Relaxed crystal structures

BaNi2Al9 (P6/mmm), relaxed in r2SCAN:
{"group": "P6/mmm", "cell": {"a": 7.906, "c": 3.954}, "sites": [["Ba", "1a", 0, 0, 0], ["Ni", "2c", "1/3", "2/3", 0], ["Al", "3f", 0.5, 0, 0], ["Al", "6m", 0.2145, 0.429, 0.5]]}

BaIr2Al9 (P6/mmm), relaxed in r2SCAN:
{"group": "P6/mmm", "cell": {"a": 8.137, "c": 4.066}, "sites": [["Ba", "1a", 0, 0, 0], ["Ir", "2c", "1/3", "2/3", 0], ["Al", "3f", 0.5, 0, 0], ["Al", "6m", 0.2136, 0.4272, 0.5]]}

BaFe2Al6Si3 (P6/mmm), relaxed in r2SCAN:
{"group": "P6/mmm", "cell": {"a": 7.602, "c": 4.013}, "sites": [["Ba", "1a", 0, 0, 0], ["Fe", "2c", "1/3", "2/3", 0], ["Si", "3f", 0.5, 0, 0], ["Al", "6m", 0.2134, 0.4268, 0.5]]}

BaCo2Ga9 (P6/mmm), relaxed in r2SCAN:
{"group": "P6/mmm", "cell": {"a": 7.837, "c": 3.947}, "sites": [["Ba", "1a", 0, 0, 0], ["Co", "2c", "1/3", "2/3", 0], ["Ga", "3f", 0.5, 0, 0], ["Ga", "6m", 0.2123, 0.4246, 0.5]]}

BaMg9Ge2 (P6/mmm), relaxed in r2SCAN:
{"group": "P6/mmm", "cell": {"a": 9.111, "c": 4.216}, "sites": [["Ba", "1a", 0, 0, 0], ["Ge", "2c", "1/3", "2/3", 0], ["Mg", "3f", 0.5, 0, 0], ["Mg", "6m", 0.2091, 0.4182, 0.5]]}

BaNi2Zn3Al6 (P6/mmm), relaxed in PBEsol:
{"group": "P6/mmm", "cell": {"a": 7.97, "c": 3.775}, "sites": [["Ba", "1a", 0, 0, 0], ["Ni", "2c", "1/3", "2/3", 0], ["Zn", "3f", 0.5, 0, 0], ["Al", "6m", 0.2144, 0.4288, 0.5]]}

BaRh2Al9 (P6/mmm), relaxed in r2SCAN:
{"group": "P6/mmm", "cell": {"a": 8.083, "c": 4.057}, "sites": [["Ba", "1a", 0, 0, 0], ["Rh", "2c", "1/3", "2/3", 0], ["Al", "3f", 0.5, 0, 0], ["Al", "6m", 0.2134, 0.4268, 0.5]]}

BaIr2In9 (P6/mmm), relaxed in PBEsol:
{"group": "P6/mmm", "cell": {"a": 8.884, "c": 4.263}, "sites": [["Ba", "1a", 0, 0, 0], ["Ir", "2c", "1/3", "2/3", 0], ["In", "3f", 0.5, 0, 0], ["In", "6m", 0.2067, 0.4134, 0.5]]}
